Relaxed crystal structures

Bi24NbSb7S48 (P1), no spin, relaxed in r2SCAN+rVV10:
{"group": "P1", "cell": {"a": 14.181, "b": 13.716, "c": 14.159, "alpha": 120.04, "beta": 68.57, "gamma": 119.9}, "sites": [["Bi", "1a", 0.039, 0.665, 0.664], ["Bi", "1a", 0.2172, 0.3325, 0.0893], ["Bi", "1a", 0.9743, 0.153, 0.5952], ["Bi", "1a", 0.2964, 0.8523, 0.1579], ["Bi", "1a", 0.2352, 0.4244, 0.8587], ["Bi", "1a", 0.0329, 0.5839, 0.9007], ["Bi", "1a", 0.5455, 0.6873, 0.1701], ["Bi", "1a", 0.7137, 0.31, 0.5826], ["Bi", "1a", 0.4841, 0.1533, 0.1048], ["Bi", "1a", 0.7772, 0.8423, 0.6468], ["Bi", "1a", 0.7323, 0.4155, 0.3558], ["Bi", "1a", 0.523, 0.5746, 0.3972], ["Bi", "1a", 0.288, 0.6696, 0.4167], ["Bi", "1a", 0.4676, 0.3335, 0.8394], ["Bi", "1a", 0.2206, 0.1528, 0.3541], ["Bi", "1a", 0.5376, 0.8539, 0.9168], ["Bi", "1a", 0.4796, 0.4241, 0.6061], ["Bi", "1a", 0.2779, 0.5859, 0.6547], ["Bi", "1a", 0.7884, 0.6683, 0.9101], ["Bi", "1a", 0.9611, 0.3089, 0.3373], ["Bi", "1a", 0.7322, 0.1528, 0.8403], ["Bi", "1a", 0.0273, 0.8417, 0.397], ["Bi", "1a", 0.9809, 0.4202, 0.1022], ["Bi", "1a", 0.7731, 0.5729, 0.1474], ["Nb", "1a", 0.6218, 1.0484, 0.2464], ["Sb", "1a", 0.6125, -0.0391, 0.4938], ["Sb", "1a", 0.0882, 0.9869, 0.711], ["Sb", "1a", 0.1753, 0.0104, 0.0396], ["Sb", "1a", 0.8582, 1.0006, 0.9506], ["Sb", "1a", 0.8754, -0.0499, 0.2233], ["Sb", "1a", 0.3287, 0.9997, 0.4807], ["Sb", "1a", 0.4197, 0.0106, 0.7937], ["S", "1a", 0.7477, 0.0976, 0.3783], ["S", "1a", 0.4976, 0.9057, 0.3605], ["S", "1a", 0.1752, 0.7508, 0.7985], ["S", "1a", 0.0865, 0.2545, 0.9534], ["S", "1a", 0.3567, 0.9309, 0.9772], ["S", "1a", 0.9051, 0.0649, 0.782], ["S", "1a", 0.1071, 0.4184, 0.7331], ["S", "1a", 0.1486, 0.5914, 0.0383], ["S", "1a", 0.4953, 0.8372, 0.1152], ["S", "1a", 0.794, 0.19, 0.659], ["S", "1a", 0.3722, 0.491, 0.9965], ["S", "1a", 0.8886, 0.5164, 0.7677], ["S", "1a", 0.2756, 0.1103, 0.8964], ["S", "1a", 0.9925, 0.8924, 0.8581], ["S", "1a", 0.6786, 0.7559, 0.3027], ["S", "1a", 0.5879, 0.2334, 0.4394], ["S", "1a", 0.8586, 0.9209, 0.4781], ["S", "1a", 0.43, 0.0753, 0.2761], ["S", "1a", 0.6052, 0.4066, 0.2262], ["S", "1a", 0.6526, 0.5911, 0.5226], ["S", "1a", 0.9638, 0.7924, 0.5845], ["S", "1a", 0.2946, 0.2046, 0.1716], ["S", "1a", 0.8702, 0.4712, 0.4926], ["S", "1a", 0.388, 0.5216, 0.2586], ["S", "1a", 0.0233, 0.1038, 0.1348], ["S", "1a", 0.7371, 0.9066, 0.1214], ["S", "1a", 0.4307, 0.7565, 0.5446], ["S", "1a", 0.3318, 0.256, 0.7085], ["S", "1a", 0.6007, 0.9233, 0.7375], ["S", "1a", 0.1599, 0.0642, 0.5264], ["S", "1a", 0.3534, 0.4094, 0.4803], ["S", "1a", 0.4122, 0.5945, 0.7747], ["S", "1a", 0.7183, 0.8024, 0.8446], ["S", "1a", 0.0418, 0.1925, 0.4167], ["S", "1a", 0.6244, 0.4762, 0.7344], ["S", "1a", 0.1417, 0.5149, 0.5125], ["S", "1a", 0.5135, 0.1066, 0.6448], ["S", "1a", 0.2364, 0.8922, 0.6149], ["S", "1a", 0.919, 0.7622, 0.0557], ["S", "1a", 0.8136, 0.229, 0.2148], ["S", "1a", 0.1175, 0.9228, 0.221], ["S", "1a", 0.656, 0.0772, 0.0509], ["S", "1a", 0.8571, 0.41, 0.9756], ["S", "1a", 0.8998, 0.5896, 0.2751], ["S", "1a", 0.2243, 0.8014, 0.3389], ["S", "1a", 0.5501, 0.2044, 0.9156], ["S", "1a", 0.108, 0.4721, 0.2477], ["S", "1a", 0.6355, 0.5219, 0.0116]]}

Bi24AuSb7S48 (P1), relaxed in r2SCAN+rVV10:
{"group": "P1", "cell": {"a": 14.261, "b": 13.77, "c": 14.162, "alpha": 119.73, "beta": 69.12, "gamma": 118.67}, "sites": [["Bi", "1a", 0.039, 0.665, 0.664], ["Bi", "1a", 0.2174, 0.3287, 0.0726], ["Bi", "1a", 0.9702, 0.1405, 0.5784], ["Bi", "1a", 0.3082, 0.8472, 0.1456], ["Bi", "1a", 0.2329, 0.4308, 0.8489], ["Bi", "1a", 0.0239, 0.5656, 0.888], ["Bi", "1a", 0.5312, 0.6462, 0.155], ["Bi", "1a", 0.7097, 0.3249, 0.5735], ["Bi", "1a", 0.4763, 0.1481, 0.0923], ["Bi", "1a", 0.786, 0.8455, 0.6355], ["Bi", "1a", 0.7321, 0.4195, 0.3429], ["Bi", "1a", 0.5249, 0.5671, 0.388], ["Bi", "1a", 0.2841, 0.652, 0.4081], ["Bi", "1a", 0.4674, 0.3352, 0.8274], ["Bi", "1a", 0.2315, 0.1497, 0.3429], ["Bi", "1a", 0.5374, 0.8431, 0.8867], ["Bi", "1a", 0.4867, 0.4297, 0.599], ["Bi", "1a", 0.2682, 0.5589, 0.6336], ["Bi", "1a", 0.7932, 0.6706, 0.9104], ["Bi", "1a", 0.9699, 0.3298, 0.3225], ["Bi", "1a", 0.7312, 0.1467, 0.8304], ["Bi", "1a", 0.0319, 0.8441, 0.3879], ["Bi", "1a", 0.9841, 0.4256, 0.0948], ["Bi", "1a", 0.773, 0.5682, 0.1387], ["Au", "1a", 0.6107, 0.9459, 0.2395], ["Sb", "1a", 0.6378, -0.0094, 0.5163], ["Sb", "1a", 0.0925, 0.9765, 0.7077], ["Sb", "1a", 0.1779, 0.0027, 0.0093], ["Sb", "1a", 0.8248, 1.0097, 0.9647], ["Sb", "1a", 0.9492, -0.0117, 0.2476], ["Sb", "1a", 0.3369, 0.9891, 0.466], ["Sb", "1a", 0.4202, 0.0093, 0.7806], ["S", "1a", 0.7309, 0.0772, 0.3733], ["S", "1a", 0.4756, 0.8859, 0.3789], ["S", "1a", 0.1763, 0.7252, 0.7848], ["S", "1a", 0.0899, 0.2622, 0.94], ["S", "1a", 0.3668, 0.924, 0.9628], ["S", "1a", 0.9044, 0.0715, 0.7562], ["S", "1a", 0.1003, 0.3884, 0.7208], ["S", "1a", 0.1503, 0.6027, 0.022], ["S", "1a", 0.4946, 0.8206, 0.0998], ["S", "1a", 0.7815, 0.1783, 0.6331], ["S", "1a", 0.3732, 0.4882, 0.9897], ["S", "1a", 0.882, 0.5128, 0.752], ["S", "1a", 0.2734, 0.1067, 0.8746], ["S", "1a", 1.0069, 0.8739, 0.8361], ["S", "1a", 0.6668, 0.7301, 0.2892], ["S", "1a", 0.5771, 0.2609, 0.4478], ["S", "1a", 0.8602, 0.9157, 0.4523], ["S", "1a", 0.3981, 0.0734, 0.2735], ["S", "1a", 0.6063, 0.3967, 0.2129], ["S", "1a", 0.6583, 0.5966, 0.512], ["S", "1a", 0.9701, 0.7952, 0.5726], ["S", "1a", 0.2988, 0.1908, 0.1451], ["S", "1a", 0.8693, 0.4751, 0.4815], ["S", "1a", 0.3813, 0.4986, 0.2487], ["S", "1a", 0.0365, 0.0948, 0.1115], ["S", "1a", 0.7613, 0.9196, 0.1024], ["S", "1a", 0.4153, 0.7258, 0.5416], ["S", "1a", 0.3367, 0.266, 0.6962], ["S", "1a", 0.6012, 0.9179, 0.7202], ["S", "1a", 0.1521, 0.068, 0.5115], ["S", "1a", 0.3624, 0.3867, 0.4625], ["S", "1a", 0.4004, 0.608, 0.7689], ["S", "1a", 0.7302, 0.8051, 0.8239], ["S", "1a", 0.0337, 0.1877, 0.3913], ["S", "1a", 0.6257, 0.4854, 0.7375], ["S", "1a", 0.1328, 0.4984, 0.4922], ["S", "1a", 0.5111, 0.1078, 0.6381], ["S", "1a", 0.2391, 0.8839, 0.6005], ["S", "1a", 0.9238, 0.7368, 0.0395], ["S", "1a", 0.8399, 0.2552, 0.1882], ["S", "1a", 0.1056, 0.9246, 0.2088], ["S", "1a", 0.6705, 0.0732, 0.0058], ["S", "1a", 0.8537, 0.3934, 0.9667], ["S", "1a", 0.8991, 0.594, 0.2688], ["S", "1a", 0.2248, 0.7997, 0.3283], ["S", "1a", 0.5407, 0.197, 0.907], ["S", "1a", 0.123, 0.482, 0.2341], ["S", "1a", 0.6387, 0.5099, -0.0045]]}

Bi24RhSb7S48 (P1), relaxed in r2SCAN+rVV10:
{"group": "P1", "cell": {"a": 14.113, "b": 13.776, "c": 14.137, "alpha": 115.44, "beta": 69.41, "gamma": 122.03}, "sites": [["Bi", "1a", 0.039, 0.665, 0.664], ["Bi", "1a", 0.1975, 0.3296, 0.1025], ["Bi", "1a", 0.9339, 0.134, 0.6414], ["Bi", "1a", 0.2051, 0.8093, 0.1934], ["Bi", "1a", 0.217, 0.4194, 0.8611], ["Bi", "1a", 0.0112, 0.5559, 0.8962], ["Bi", "1a", 0.5452, 0.6645, 0.152], ["Bi", "1a", 0.6949, 0.3324, 0.6023], ["Bi", "1a", 0.4224, 0.1366, 0.1316], ["Bi", "1a", 0.7197, 0.834, 0.715], ["Bi", "1a", 0.7177, 0.4268, 0.365], ["Bi", "1a", 0.515, 0.5685, 0.3974], ["Bi", "1a", 0.2937, 0.6703, 0.4024], ["Bi", "1a", 0.4452, 0.3355, 0.8527], ["Bi", "1a", 0.1963, 0.1506, 0.3771], ["Bi", "1a", 0.4508, 0.8092, 0.9526], ["Bi", "1a", 0.4719, 0.4281, 0.6112], ["Bi", "1a", 0.2601, 0.5628, 0.6439], ["Bi", "1a", 0.7779, 0.6468, 0.8938], ["Bi", "1a", 0.9475, 0.3406, 0.3617], ["Bi", "1a", 0.6825, 0.1351, 0.8943], ["Bi", "1a", -0.0408, 0.8274, 0.4617], ["Bi", "1a", 0.9665, 0.4177, 0.1152], ["Bi", "1a", 0.7574, 0.5538, 0.151], ["Rh", "1a", 0.5036, 0.9676, 0.249], ["Sb", "1a", 0.6262, 0.0262, 0.5893], ["Sb", "1a", 0.0734, 0.9948, 0.7507], ["Sb", "1a", 0.0726, -0.0579, 0.0322], ["Sb", "1a", 0.7554, 0.994, 1.0508], ["Sb", "1a", 0.8952, -0.0014, 0.324], ["Sb", "1a", 0.2981, 0.9908, 0.495], ["Sb", "1a", 0.368, 0.0194, 0.8221], ["S", "1a", 0.7402, 0.139, 0.4624], ["S", "1a", 0.4482, 0.9197, 0.4067], ["S", "1a", 0.1721, 0.722, 0.7918], ["S", "1a", 0.0564, 0.2548, 0.9795], ["S", "1a", 0.3004, 0.9072, 1.0257], ["S", "1a", 0.8574, 0.0553, 0.8135], ["S", "1a", 0.0748, 0.3874, 0.7452], ["S", "1a", 0.1537, 0.5955, 0.0193], ["S", "1a", 0.3858, 0.7793, 0.1647], ["S", "1a", 0.7519, 0.1973, 0.722], ["S", "1a", 0.3597, 0.4853, 1.001], ["S", "1a", 0.8678, 0.5005, 0.7636], ["S", "1a", 0.2453, 0.1223, 0.9117], ["S", "1a", 0.9778, 0.8756, 0.882], ["S", "1a", 0.6766, 0.7251, 0.2833], ["S", "1a", 0.5543, 0.2632, 0.4775], ["S", "1a", 0.7874, 0.9157, 0.5411], ["S", "1a", 0.358, 0.029, 0.2977], ["S", "1a", 0.5766, 0.3904, 0.2433], ["S", "1a", 0.6583, 0.605, 0.5176], ["S", "1a", 0.9137, 0.7985, 0.6588], ["S", "1a", 0.2558, 0.1877, 0.1936], ["S", "1a", 0.8644, 0.4898, 0.4981], ["S", "1a", 0.3758, 0.5172, 0.2611], ["S", "1a", -0.0342, 0.0609, 0.1571], ["S", "1a", 0.6607, 0.9324, 0.2119], ["S", "1a", 0.4188, 0.7297, 0.5388], ["S", "1a", 0.3096, 0.2639, 0.7211], ["S", "1a", 0.5466, 0.9093, 0.7922], ["S", "1a", 0.0959, 0.0492, 0.5616], ["S", "1a", 0.3291, 0.3876, 0.4886], ["S", "1a", 0.3949, 0.5975, 0.7712], ["S", "1a", 0.6546, 0.7912, 0.9246], ["S", "1a", 0.0223, 0.1977, 0.4367], ["S", "1a", 0.6108, 0.496, 0.7507], ["S", "1a", 0.1179, 0.5149, 0.5144], ["S", "1a", 0.4862, 0.1224, 0.6771], ["S", "1a", 0.2124, 0.9039, 0.656], ["S", "1a", 0.9148, 0.7294, 0.0409], ["S", "1a", 0.8081, 0.2597, 0.23], ["S", "1a", 0.0327, 0.917, 0.2832], ["S", "1a", 0.5836, 0.0284, 0.0902], ["S", "1a", 0.8274, 0.3819, 0.994], ["S", "1a", 0.9024, 0.5973, 0.2695], ["S", "1a", 0.1483, 0.7915, 0.4054], ["S", "1a", 0.5071, 0.1927, 0.9457], ["S", "1a", 0.1147, 0.484, 0.2493], ["S", "1a", 0.6199, 0.5039, 0.0108]]}
